Relaxed structures: Pm-3m ZrRu(100) on P42/mbc PdSe(001)

13 cells of ZrRu(100) on 1 of PdSe(001), with [02-3] along [100]; the film is strained by −0.7% and −0.7% in the plane and +0.4% along its normal. The learned potential PET-MAD placed the film on the substrate, for up to three pairs of terminations. DFT then relaxed up to 6 Å on each side of the interface, with the rest of the substrate held and the rest of the film rigid, and the same atoms of each slab alone.

The interface (84 Pd, 52 Ru, 84 Se and 52 Zr atoms), relaxed in r2SCAN+rVV10:
272
Lattice="11.6486 0 0 0 11.6486 0 0 0 50.4" pbc="T T F"
Pd 10.362 0.346 7.266
Pd 1.305 11.258 7.28
Pd 8.45 2.613 7.631
Pd 3.193 8.982 7.643
Se 2.097 1.542 8.426
Se 1.117 4.652 8.355
Se 7.827 4.783 8.386
Se 3.822 6.82 8.408
Se 10.528 6.954 8.364
Se 9.543 10.087 8.428
Se 4.728 10.583 8.543
Se 6.909 1.041 8.568
Pd 10.295 4.548 8.621
Pd 1.351 7.054 8.636
Pd 4.485 1.405 8.736
Se 4.578 3.84 8.675
Se 7.072 7.784 8.673
Pd 7.15 10.222 8.717
Se 10.492 2.104 8.813
Se 1.147 9.497 8.82
Pd 2.668 4.202 10.222
Pd 8.984 7.452 10.224
Pd 8.55 1.649 10.323
Pd 6.356 4.334 10.305
Pd 5.296 7.303 10.313
Pd 3.091 9.992 10.314
Pd 0.622 1.546 10.392
Pd 11.021 10.093 10.393
Se 4.518 3.783 11.845
Se 7.135 7.867 11.847
Se 10.388 2.063 11.925
Se 1.26 9.584 11.925
Pd 4.521 1.325 12.022
Se 1.119 4.692 12.026
Se 10.53 6.956 12.028
Pd 7.124 10.322 12.03
Se 4.683 10.523 12.044
Se 6.963 1.124 12.055
Pd 10.325 4.515 12.068
Pd 1.322 7.13 12.065
Se 7.883 4.546 12.236
Se 3.765 7.102 12.238
Se 2.105 1.283 12.272
Se 9.54 10.367 12.275
Pd 10.135 0.525 13.806
Pd 7.484 2.697 13.806
Pd 1.66 3.127 13.806
Pd 4.311 5.299 13.806
Pd 7.338 6.35 13.806
Pd 9.989 8.522 13.806
Pd 4.165 8.951 13.806
Pd 1.513 11.123 13.806
Se 2.063 1.281 15.387
Se 7.888 4.544 15.387
Se 3.761 7.105 15.387
Se 9.585 10.368 15.387
Se 6.948 1.124 15.563
Pd 4.51 1.314 15.563
Pd 10.335 4.51 15.563
Se 1.124 4.7 15.563
Se 10.525 6.948 15.563
Pd 1.314 7.138 15.563
Pd 7.138 10.335 15.563
Se 4.7 10.525 15.563
Se 10.368 2.063 15.738
Se 4.544 3.761 15.738
Se 7.105 7.888 15.738
Se 1.281 9.585 15.738
Pd 0.525 1.513 17.319
Pd 8.522 1.66 17.319
Pd 2.697 4.165 17.319
Pd 6.35 4.311 17.319
Pd 5.299 7.338 17.319
Pd 8.951 7.484 17.319
Pd 3.127 9.989 17.319
Pd 11.123 10.135 17.319
Se 10.368 2.063 18.9
Se 4.544 3.761 18.9
Se 7.105 7.888 18.9
Se 1.281 9.585 18.9
Se 6.948 1.124 19.076
Pd 4.51 1.314 19.076
Pd 10.335 4.51 19.076
Se 1.124 4.7 19.076
Se 10.525 6.948 19.076
Pd 1.314 7.138 19.076
Pd 7.138 10.335 19.076
Se 4.7 10.525 19.076
Se 2.063 1.281 19.251
Se 7.888 4.544 19.251
Se 3.761 7.105 19.251
Se 9.585 10.368 19.251
Pd 10.135 0.525 20.832
Pd 7.484 2.697 20.832
Pd 1.66 3.127 20.832
Pd 4.311 5.299 20.832
Pd 7.338 6.35 20.832
Pd 9.989 8.522 20.832
Pd 4.165 8.951 20.832
Pd 1.513 11.123 20.832
Se 2.063 1.281 22.413
Se 7.888 4.544 22.413
Se 3.761 7.105 22.413
Se 9.585 10.368 22.413
Se 6.948 1.124 22.588
Pd 4.51 1.314 22.588
Pd 10.335 4.51 22.588
Se 1.124 4.7 22.588
Se 10.525 6.948 22.588
Pd 1.314 7.138 22.588
Pd 7.138 10.335 22.588
Se 4.7 10.525 22.588
Se 10.368 2.063 22.764
Se 4.544 3.761 22.764
Se 7.105 7.888 22.764
Se 1.281 9.585 22.764
Pd 0.525 1.513 24.345
Pd 8.522 1.66 24.345
Pd 2.697 4.165 24.345
Pd 6.35 4.311 24.345
Pd 5.299 7.338 24.345
Pd 8.951 7.484 24.345
Pd 3.127 9.989 24.345
Pd 11.123 10.135 24.345
Se 6.809 1.073 25.92
Se 10.354 2.02 25.914
Se 4.542 3.777 25.925
Se 7.104 7.805 25.908
Se 1.256 9.641 25.93
Pd 7.069 10.284 26
Pd 4.365 1.318 26.092
Pd 10.297 4.467 26.08
Se 1.096 4.672 26.116
Pd 1.248 7.149 26.058
Se 3.729 7.117 26.14
Se 10.471 6.917 26.173
Se 9.531 10.328 26.239
Se 4.628 10.488 26.163
Se 1.955 1.381 26.41
Se 7.884 4.359 26.427
Pd 9.82 0.566 27.834
Pd 4.201 5.375 27.802
Pd 7.175 6.211 27.838
Pd 9.573 8.369 27.849
Pd 3.705 8.927 27.811
Pd 1.218 11.239 27.833
Pd 7.442 2.318 27.872
Pd 1.225 3.13 28.024
Pd 9.67 5.386 28.717
Se 6.006 0.582 28.842
Se 2.524 6.98 28.847
Pd 3.507 1.248 29.198
Se 6.174 7.942 29.233
Se 8.818 10.43 29.249
Se 9.564 2.512 29.537
Pd 11.603 7.338 29.472
Se 0.146 9.896 29.639
Se 3.792 3.858 29.747
Se 0.245 4.898 29.803
Se 3.671 10.503 29.81
Se 1.075 1.661 30.204
Se 7.489 5.148 30.295
Pd 5.731 2.449 30.487
Pd 7.904 0.789 30.577
Pd 6.4 10.056 30.602
Pd 4.366 6.947 30.661
Pd 2.104 8.606 30.721
Se 9.249 7.928 30.91
Zr 10.495 1.228 31.849
Zr 9.84 5.54 31.755
Zr 6.878 7.372 31.832
Zr 1.571 11.147 31.837
Zr 3.2 2.217 31.941
Zr 2.096 6.203 31.883
Zr 7.876 3.068 32.043
Zr 5.09 4.766 32.032
Zr 8.715 10.251 32.045
Zr 0.575 3.625 32.103
Zr 11.472 8.47 32.112
Zr 5.791 0.379 32.172
Zr 4.209 9.231 32.169
Ru 10.938 10.617 33.649
Ru 8.192 0.762 33.66
Ru 1.055 1.568 33.741
Ru 5.523 2.569 33.688
Ru 10.025 3.382 33.668
Ru 2.822 4.28 33.707
Ru 7.331 5.188 33.673
Ru 0.141 6.089 33.697
Ru 4.607 6.962 33.654
Ru 9.134 7.874 33.667
Ru 1.978 8.777 33.693
Ru 6.441 9.7 33.661
Ru 3.702 11.505 33.71
Zr 9.562 5.654 35.246
Zr 6.881 7.437 35.229
Zr 5.97 0.276 35.343
Zr 10.449 1.161 35.277
Zr 3.286 2.075 35.311
Zr 7.774 2.969 35.307
Zr 0.587 3.841 35.338
Zr 5.085 4.766 35.307
Zr 2.38 6.53 35.269
Zr 11.355 8.347 35.32
Zr 4.185 9.209 35.337
Zr 8.664 10.133 35.286
Zr 1.497 11.028 35.277
Ru 8.215 0.721 36.918
Ru 1.046 1.609 36.943
Ru 5.529 2.518 36.926
Ru 9.999 3.41 36.923
Ru 2.844 4.311 36.933
Ru 7.325 5.214 36.918
Ru 0.145 6.1 36.927
Ru 4.637 6.994 36.915
Ru 9.108 7.888 36.903
Ru 1.944 8.783 36.921
Ru 6.432 9.677 36.911
Ru 10.901 10.58 36.917
Ru 3.734 11.473 36.931
Zr 5.976 0.275 38.584
Zr 10.456 1.171 38.584
Zr 3.288 2.067 38.584
Zr 7.768 2.963 38.584
Zr 0.6 3.859 38.584
Zr 5.08 4.755 38.584
Zr 9.56 5.651 38.584
Zr 2.392 6.547 38.584
Zr 6.872 7.443 38.584
Zr 11.352 8.339 38.584
Zr 4.184 9.235 38.584
Zr 8.664 10.131 38.584
Zr 1.496 11.027 38.584
Ru 8.216 0.717 40.145
Ru 1.047 1.613 40.145
Ru 5.527 2.509 40.145
Ru 10.008 3.405 40.145
Ru 2.839 4.301 40.145
Ru 7.319 5.197 40.145
Ru 0.151 6.093 40.145
Ru 4.631 6.989 40.145
Ru 9.111 7.885 40.145
Ru 1.943 8.781 40.145
Ru 6.423 9.678 40.145
Ru 10.904 10.573 40.145
Ru 3.735 11.47 40.145
Zr 5.977 0.268 41.886
Zr 10.457 1.164 41.886
Zr 3.288 2.06 41.886
Zr 7.769 2.956 41.886
Zr 0.6 3.852 41.886
Zr 5.08 4.748 41.886
Zr 9.561 5.644 41.886
Zr 2.392 6.54 41.886
Zr 6.873 7.436 41.886
Zr 11.353 8.332 41.886
Zr 4.184 9.228 41.886
Zr 8.665 10.124 41.886
Zr 1.496 11.02 41.886
Ru 8.216 0.713 43.154
Ru 1.048 1.609 43.154
Ru 5.528 2.505 43.154
Ru 10.008 3.401 43.154
Ru 2.84 4.297 43.154
Ru 7.32 5.193 43.154
Ru 0.152 6.089 43.154
Ru 4.632 6.985 43.154
Ru 9.112 7.881 43.154
Ru 1.944 8.777 43.154
Ru 6.424 9.673 43.154
Ru 10.904 10.569 43.154
Ru 3.736 11.466 43.154

The slab of P42/mbc PdSe(001) alone (84 Pd and 84 Se atoms), relaxed in r2SCAN+rVV10:
168
Lattice="11.6486 0 0 0 11.6486 0 0 0 38.4" pbc="T T F"
Pd 10.362 0.346 7.594
Pd 1.305 11.258 7.609
Pd 8.45 2.613 7.96
Pd 3.193 8.982 7.972
Se 1.117 4.652 8.683
Se 7.827 4.783 8.715
Se 3.822 6.82 8.736
Se 10.528 6.954 8.692
Se 2.097 1.542 8.754
Se 9.543 10.087 8.756
Se 6.909 1.041 8.896
Pd 10.295 4.548 8.95
Se 4.728 10.583 8.871
Se 4.578 3.84 9.003
Pd 1.351 7.054 8.965
Se 7.072 7.784 9.001
Pd 7.15 10.222 9.046
Pd 4.485 1.405 9.064
Se 10.492 2.104 9.141
Se 1.147 9.497 9.149
Pd 2.668 4.202 10.55
Pd 6.356 4.334 10.634
Pd 5.296 7.303 10.642
Pd 8.984 7.452 10.552
Pd 3.091 9.992 10.643
Pd 0.622 1.546 10.721
Pd 8.55 1.649 10.651
Pd 11.021 10.093 10.721
Se 4.518 3.783 12.174
Se 7.135 7.867 12.175
Se 10.388 2.063 12.254
Se 1.26 9.584 12.253
Se 6.963 1.124 12.383
Pd 4.521 1.325 12.351
Pd 10.325 4.515 12.396
Se 1.119 4.692 12.354
Se 10.53 6.956 12.356
Pd 1.322 7.13 12.394
Pd 7.124 10.322 12.359
Se 4.683 10.523 12.373
Se 2.105 1.283 12.601
Se 7.883 4.546 12.564
Se 3.765 7.102 12.567
Se 9.54 10.367 12.603
Pd 10.135 0.525 14.135
Pd 7.484 2.697 14.135
Pd 1.66 3.127 14.135
Pd 4.311 5.299 14.135
Pd 7.338 6.35 14.135
Pd 9.989 8.522 14.135
Pd 4.165 8.951 14.135
Pd 1.513 11.123 14.135
Se 2.063 1.281 15.716
Se 7.888 4.544 15.716
Se 3.761 7.105 15.716
Se 9.585 10.368 15.716
Se 6.948 1.124 15.891
Pd 4.51 1.314 15.891
Pd 10.335 4.51 15.891
Se 1.124 4.7 15.891
Se 10.525 6.948 15.891
Pd 1.314 7.138 15.891
Pd 7.138 10.335 15.891
Se 4.7 10.525 15.891
Se 10.368 2.063 16.066
Se 4.544 3.761 16.066
Se 7.105 7.888 16.066
Se 1.281 9.585 16.066
Pd 0.525 1.513 17.648
Pd 8.522 1.66 17.648
Pd 2.697 4.165 17.648
Pd 6.35 4.311 17.648
Pd 5.299 7.338 17.648
Pd 8.951 7.484 17.648
Pd 3.127 9.989 17.648
Pd 11.123 10.135 17.648
Se 10.368 2.063 19.229
Se 4.544 3.761 19.229
Se 7.105 7.888 19.229
Se 1.281 9.585 19.229
Se 6.948 1.124 19.404
Pd 4.51 1.314 19.404
Pd 10.335 4.51 19.404
Se 1.124 4.7 19.404
Se 10.525 6.948 19.404
Pd 1.314 7.138 19.404
Pd 7.138 10.335 19.404
Se 4.7 10.525 19.404
Se 2.063 1.281 19.579
Se 7.888 4.544 19.579
Se 3.761 7.105 19.579
Se 9.585 10.368 19.579
Pd 10.135 0.525 21.16
Pd 7.484 2.697 21.16
Pd 1.66 3.127 21.16
Pd 4.311 5.299 21.16
Pd 7.338 6.35 21.16
Pd 9.989 8.522 21.16
Pd 4.165 8.951 21.16
Pd 1.513 11.123 21.16
Se 2.063 1.281 22.741
Se 7.888 4.544 22.741
Se 3.761 7.105 22.741
Se 9.585 10.368 22.741
Se 6.948 1.124 22.917
Pd 4.51 1.314 22.917
Pd 10.335 4.51 22.917
Se 1.124 4.7 22.917
Se 10.525 6.948 22.917
Pd 1.314 7.138 22.917
Pd 7.138 10.335 22.917
Se 4.7 10.525 22.917
Se 10.368 2.063 23.092
Se 4.544 3.761 23.092
Se 7.105 7.888 23.092
Se 1.281 9.585 23.092
Pd 0.525 1.513 24.673
Pd 8.522 1.66 24.673
Pd 2.697 4.165 24.673
Pd 6.35 4.311 24.673
Pd 5.299 7.338 24.673
Pd 8.951 7.484 24.673
Pd 3.127 9.989 24.673
Pd 11.123 10.135 24.673
Se 7.103 7.896 26.241
Se 1.278 9.59 26.212
Se 6.91 1.122 26.306
Pd 4.447 1.321 26.331
Se 10.365 1.997 26.27
Se 4.512 3.763 26.252
Pd 7.085 10.323 26.391
Pd 10.36 4.463 26.496
Se 1.15 4.707 26.472
Se 10.514 6.92 26.479
Pd 1.307 7.164 26.51
Se 4.642 10.521 26.48
Se 2.03 1.348 26.648
Se 7.915 4.562 26.56
Se 9.524 10.259 26.605
Se 3.761 7.171 26.672
Pd 7.431 2.706 28.1
Pd 1.243 11.153 28.071
Pd 10.019 0.406 28.169
Pd 3.823 5.187 28.18
Pd 7.434 6.398 28.169
Pd 1.485 3.142 28.299
Pd 9.81 8.416 28.306
Pd 4.118 9.022 28.331
Se 5.885 0.847 29.14
Pd 0.971 7.034 29.523
Se 0.445 9.522 29.658
Pd 6.574 10.112 29.727
Pd 10.145 4.411 29.796
Se 7.704 4.473 29.754
Se 3.589 7.144 29.849
Se 1.304 1.221 29.873
Se 9.031 10.273 29.899
Pd 8.079 0.888 30.112
Se 10.235 1.98 30.06
Se 0.873 4.671 30.126
Pd 3.732 1.344 30.159
Pd 5.578 5.747 30.238
Se 10.283 6.834 30.156
Se 7.044 7.743 30.175
Se 3.878 3.816 30.292
Se 4.116 10.508 30.409
Pd 6.069 2.797 30.559
Pd 2.368 8.956 30.931

The strained slab of Pm-3m ZrRu(100) alone (52 Ru and 52 Zr atoms), relaxed in r2SCAN+rVV10:
104
Lattice="11.6486 0 0 0 11.6486 0 0 0 25.6" pbc="T T F"
Zr 5.711 0.087 7.308
Zr 10.192 0.97 7.306
Zr 3.024 1.877 7.303
Zr 7.505 2.773 7.307
Zr 0.335 3.66 7.308
Zr 4.818 4.566 7.307
Zr 9.297 5.463 7.306
Zr 2.124 6.356 7.31
Zr 6.612 7.254 7.304
Zr 11.086 8.153 7.303
Zr 3.918 9.049 7.309
Zr 8.399 9.937 7.303
Zr 1.229 10.841 7.302
Ru 7.949 0.531 8.83
Ru 0.782 1.427 8.829
Ru 5.263 2.325 8.829
Ru 9.742 3.219 8.829
Ru 2.573 4.115 8.829
Ru 7.055 5.012 8.829
Ru 11.534 5.907 8.828
Ru 4.365 6.803 8.829
Ru 8.847 7.7 8.829
Ru 1.678 8.596 8.828
Ru 6.157 9.491 8.83
Ru 10.638 10.389 8.829
Ru 3.472 11.284 8.83
Zr 5.708 0.083 10.532
Zr 10.189 0.978 10.531
Zr 3.022 1.875 10.528
Zr 7.502 2.772 10.531
Zr 0.332 3.666 10.531
Zr 4.813 4.563 10.53
Zr 9.295 5.46 10.53
Zr 2.123 6.354 10.532
Zr 6.605 7.25 10.53
Zr 11.085 8.149 10.528
Zr 3.917 9.042 10.532
Zr 8.397 9.939 10.53
Zr 1.23 10.836 10.528
Ru 7.949 0.531 12.134
Ru 0.781 1.427 12.133
Ru 5.261 2.323 12.133
Ru 9.741 3.219 12.134
Ru 2.573 4.115 12.133
Ru 7.053 5.011 12.133
Ru 11.533 5.907 12.133
Ru 4.365 6.803 12.133
Ru 8.845 7.699 12.133
Ru 1.677 8.595 12.133
Ru 6.157 9.491 12.134
Ru 10.638 10.388 12.134
Ru 3.469 11.283 12.134
Zr 5.709 0.084 13.806
Zr 10.189 0.98 13.806
Zr 3.021 1.876 13.806
Zr 7.501 2.772 13.806
Zr 0.333 3.668 13.806
Zr 4.813 4.564 13.806
Zr 9.293 5.46 13.806
Zr 2.125 6.356 13.806
Zr 6.605 7.252 13.806
Zr 11.085 8.148 13.806
Zr 3.917 9.044 13.806
Zr 8.397 9.94 13.806
Zr 1.229 10.836 13.806
Ru 7.948 0.526 15.367
Ru 0.78 1.422 15.367
Ru 5.26 2.318 15.367
Ru 9.741 3.214 15.367
Ru 2.572 4.11 15.367
Ru 7.052 5.006 15.367
Ru 11.533 5.902 15.367
Ru 4.364 6.798 15.367
Ru 8.844 7.694 15.367
Ru 1.676 8.59 15.367
Ru 6.156 9.486 15.367
Ru 10.636 10.382 15.367
Ru 3.468 11.278 15.367
Zr 5.71 0.076 17.109
Zr 10.19 0.973 17.109
Zr 3.021 1.869 17.109
Zr 7.502 2.765 17.109
Zr 0.333 3.661 17.109
Zr 4.813 4.557 17.109
Zr 9.294 5.453 17.109
Zr 2.125 6.349 17.109
Zr 6.606 7.245 17.109
Zr 11.086 8.141 17.109
Zr 3.917 9.037 17.109
Zr 8.398 9.933 17.109
Zr 1.229 10.829 17.109
Ru 7.949 0.522 18.376
Ru 0.781 1.418 18.376
Ru 5.261 2.314 18.376
Ru 9.741 3.21 18.376
Ru 2.573 4.106 18.376
Ru 7.053 5.002 18.376
Ru 11.533 5.898 18.376
Ru 4.365 6.794 18.376
Ru 8.845 7.69 18.376
Ru 1.677 8.586 18.376
Ru 6.157 9.482 18.376
Ru 10.637 10.378 18.376
Ru 3.469 11.274 18.376

The interface (84 Pd, 52 Ru, 84 Se and 52 Zr atoms), relaxed in r2SCAN+rVV10:
272
Lattice="11.6486 0 0 0 11.6486 0 0 0 50.4" pbc="T T F"
Pd 10.362 0.346 7.312
Pd 1.305 11.258 7.326
Pd 8.45 2.613 7.677
Pd 3.193 8.982 7.689
Se 1.117 4.652 8.401
Se 7.827 4.783 8.432
Se 10.528 6.954 8.41
Se 2.097 1.542 8.472
Se 3.822 6.82 8.454
Se 9.543 10.087 8.474
Se 6.909 1.041 8.614
Se 4.728 10.583 8.589
Se 4.578 3.84 8.72
Pd 10.295 4.548 8.667
Pd 1.351 7.054 8.682
Se 7.072 7.784 8.719
Pd 4.485 1.405 8.782
Pd 7.15 10.222 8.763
Se 10.492 2.104 8.859
Se 1.147 9.497 8.866
Pd 2.668 4.202 10.268
Pd 8.984 7.452 10.27
Pd 0.622 1.546 10.438
Pd 8.55 1.649 10.369
Pd 6.356 4.334 10.351
Pd 5.296 7.303 10.359
Pd 3.091 9.992 10.36
Pd 11.021 10.093 10.439
Se 4.518 3.783 11.891
Se 7.135 7.867 11.893
Se 10.388 2.063 11.971
Se 1.26 9.584 11.971
Se 6.963 1.124 12.101
Pd 4.521 1.325 12.068
Pd 10.325 4.515 12.114
Se 1.119 4.692 12.072
Se 10.53 6.956 12.074
Pd 1.322 7.13 12.111
Pd 7.124 10.322 12.076
Se 4.683 10.523 12.09
Se 2.105 1.283 12.318
Se 7.883 4.546 12.282
Se 3.765 7.102 12.284
Se 9.54 10.367 12.32
Pd 10.135 0.525 13.852
Pd 7.484 2.697 13.852
Pd 1.66 3.127 13.852
Pd 4.311 5.299 13.852
Pd 7.338 6.35 13.852
Pd 9.989 8.522 13.852
Pd 4.165 8.951 13.852
Pd 1.513 11.123 13.852
Se 2.063 1.281 15.433
Se 7.888 4.544 15.433
Se 3.761 7.105 15.433
Se 9.585 10.368 15.433
Se 6.948 1.124 15.609
Pd 4.51 1.314 15.609
Pd 10.335 4.51 15.609
Se 1.124 4.7 15.609
Se 10.525 6.948 15.609
Pd 1.314 7.138 15.609
Pd 7.138 10.335 15.609
Se 4.7 10.525 15.609
Se 10.368 2.063 15.784
Se 4.544 3.761 15.784
Se 7.105 7.888 15.784
Se 1.281 9.585 15.784
Pd 0.525 1.513 17.365
Pd 8.522 1.66 17.365
Pd 2.697 4.165 17.365
Pd 6.35 4.311 17.365
Pd 5.299 7.338 17.365
Pd 8.951 7.484 17.365
Pd 3.127 9.989 17.365
Pd 11.123 10.135 17.365
Se 10.368 2.063 18.946
Se 4.544 3.761 18.946
Se 7.105 7.888 18.946
Se 1.281 9.585 18.946
Se 6.948 1.124 19.121
Pd 4.51 1.314 19.121
Pd 10.335 4.51 19.121
Se 1.124 4.7 19.121
Se 10.525 6.948 19.121
Pd 1.314 7.138 19.121
Pd 7.138 10.335 19.121
Se 4.7 10.525 19.121
Se 2.063 1.281 19.297
Se 7.888 4.544 19.297
Se 3.761 7.105 19.297
Se 9.585 10.368 19.297
Pd 10.135 0.525 20.878
Pd 7.484 2.697 20.878
Pd 1.66 3.127 20.878
Pd 4.311 5.299 20.878
Pd 7.338 6.35 20.878
Pd 9.989 8.522 20.878
Pd 4.165 8.951 20.878
Pd 1.513 11.123 20.878
Se 2.063 1.281 22.459
Se 7.888 4.544 22.459
Se 3.761 7.105 22.459
Se 9.585 10.368 22.459
Se 6.948 1.124 22.634
Pd 4.51 1.314 22.634
Pd 10.335 4.51 22.634
Se 1.124 4.7 22.634
Se 10.525 6.948 22.634
Pd 1.314 7.138 22.634
Pd 7.138 10.335 22.634
Se 4.7 10.525 22.634
Se 10.368 2.063 22.809
Se 4.544 3.761 22.809
Se 7.105 7.888 22.809
Se 1.281 9.585 22.809
Pd 0.525 1.513 24.391
Pd 8.522 1.66 24.391
Pd 2.697 4.165 24.391
Pd 6.35 4.311 24.391
Pd 5.299 7.338 24.391
Pd 8.951 7.484 24.391
Pd 3.127 9.989 24.391
Pd 11.123 10.135 24.391
Se 7.092 7.839 25.947
Se 10.395 1.976 25.965
Se 4.557 3.799 25.955
Se 1.258 9.684 25.988
Se 6.95 1.075 26.147
Pd 10.406 4.447 26.105
Se 4.707 10.548 26.149
Pd 4.524 1.348 26.197
Se 7.957 4.425 26.178
Se 1.156 4.751 26.203
Se 10.462 6.911 26.238
Pd 1.22 7.219 26.172
Se 3.677 7.219 26.199
Pd 7.143 10.287 26.2
Se 2.091 1.405 26.351
Se 9.579 10.25 26.371
Pd 7.754 2.601 27.837
Pd 4.103 5.4 27.784
Pd 7.532 6.235 27.773
Pd 10.29 0.391 27.874
Pd 3.951 9.023 27.867
Pd 1.466 11.262 27.901
Pd 1.795 3.265 28.014
Pd 9.729 8.385 28.045
Se 8.816 4.474 29.056
Se 2.935 7.12 29.147
Pd 0.367 7.193 29.13
Pd 4.715 1.463 29.305
Pd 11.34 4.51 29.307
Pd 7.204 10.253 29.288
Se 11.104 1.96 29.501
Se 4.67 3.878 29.542
Se 7.041 7.867 29.482
Se 7.131 1.017 29.619
Se 0.871 9.696 29.623
Se 4.786 10.684 29.574
Se 2.33 1.439 29.682
Se 9.611 10.264 29.794
Pd 6.763 4.74 30.351
Pd 5.073 6.915 30.433
Se 9.803 6.899 30.46
Pd 8.926 2.291 30.56
Pd 3.087 9.374 30.627
Se 1.649 4.793 30.736
Ru 9.209 4.696 31.595
Ru 2.671 7.014 31.681
Ru 5.692 9.51 31.738
Ru 3.783 0.384 31.817
Ru 6.379 2.181 31.77
Ru 2.203 2.732 31.826
Ru 4.46 4.619 31.849
Ru 0.018 6.22 31.798
Ru 7.509 7.133 31.765
Ru 8.335 11.296 31.801
Ru 11.053 1.356 31.889
Ru 9.988 8.826 31.914
Ru 0.978 10.421 31.942
Zr 11.405 3.65 33.016
Zr 6.909 4.607 33.104
Zr 5.048 7.17 33.14
Zr 6.027 0.039 33.23
Zr 8.69 1.947 33.232
Zr 0.675 8.221 33.278
Zr 3.363 9.863 33.265
Zr 1.56 0.88 33.419
Zr 4.261 2.635 33.409
Zr 9.59 6.455 33.443
Zr 7.8 9.095 33.364
Zr 10.467 10.931 33.406
Zr 2.389 5.286 33.461
Ru 9.162 4.132 34.921
Ru 3.794 0.458 35.026
Ru 10.935 1.448 35.006
Ru 6.483 2.322 34.977
Ru 1.974 3.15 35.037
Ru 4.674 4.974 34.985
Ru 0.18 5.894 34.991
Ru 7.333 6.799 34.975
Ru 2.875 7.646 34.968
Ru 5.559 9.446 34.972
Ru 8.243 11.317 35.011
Ru 10.05 8.629 35.056
Ru 1.096 10.37 35.057
Zr 11.38 3.657 36.517
Zr 6.915 4.556 36.523
Zr 5.114 7.221 36.533
Zr 6.021 0.064 36.566
Zr 1.532 0.958 36.625
Zr 8.702 1.885 36.552
Zr 4.242 2.749 36.615
Zr 2.425 5.432 36.618
Zr 9.594 6.341 36.613
Zr 0.642 8.132 36.578
Zr 7.79 9.028 36.6
Zr 3.334 9.902 36.573
Zr 10.486 10.834 36.621
Ru 3.774 0.514 38.228
Ru 10.942 1.41 38.228
Ru 6.462 2.306 38.228
Ru 1.982 3.202 38.228
Ru 9.15 4.098 38.228
Ru 4.67 4.994 38.228
Ru 0.19 5.89 38.228
Ru 7.358 6.786 38.228
Ru 2.878 7.682 38.228
Ru 10.046 8.579 38.228
Ru 5.566 9.475 38.228
Ru 1.086 10.371 38.228
Ru 8.254 11.267 38.228
Zr 6.018 0.062 39.86
Zr 1.538 0.958 39.86
Zr 8.706 1.854 39.86
Zr 4.226 2.75 39.86
Zr 11.394 3.646 39.86
Zr 6.914 4.542 39.86
Zr 2.434 5.439 39.86
Zr 9.602 6.335 39.86
Zr 5.122 7.231 39.86
Zr 0.642 8.127 39.86
Zr 7.81 9.023 39.86
Zr 3.33 9.919 39.86
Zr 10.498 10.815 39.86
Ru 3.774 0.517 41.551
Ru 10.942 1.413 41.551
Ru 6.462 2.309 41.551
Ru 1.982 3.205 41.551
Ru 9.15 4.102 41.551
Ru 4.67 4.998 41.551
Ru 0.19 5.894 41.551
Ru 7.358 6.79 41.551
Ru 2.878 7.686 41.551
Ru 10.046 8.582 41.551
Ru 5.566 9.478 41.551
Ru 1.086 10.374 41.551
Ru 8.254 11.27 41.551
Zr 6.017 0.062 43.133
Zr 1.537 0.958 43.133
Zr 8.705 1.854 43.133
Zr 4.225 2.75 43.133
Zr 11.393 3.646 43.133
Zr 6.913 4.542 43.133
Zr 2.433 5.438 43.133
Zr 9.601 6.334 43.133
Zr 5.121 7.23 43.133
Zr 0.64 8.127 43.133
Zr 7.809 9.023 43.133
Zr 3.329 9.919 43.133
Zr 10.497 10.815 43.133
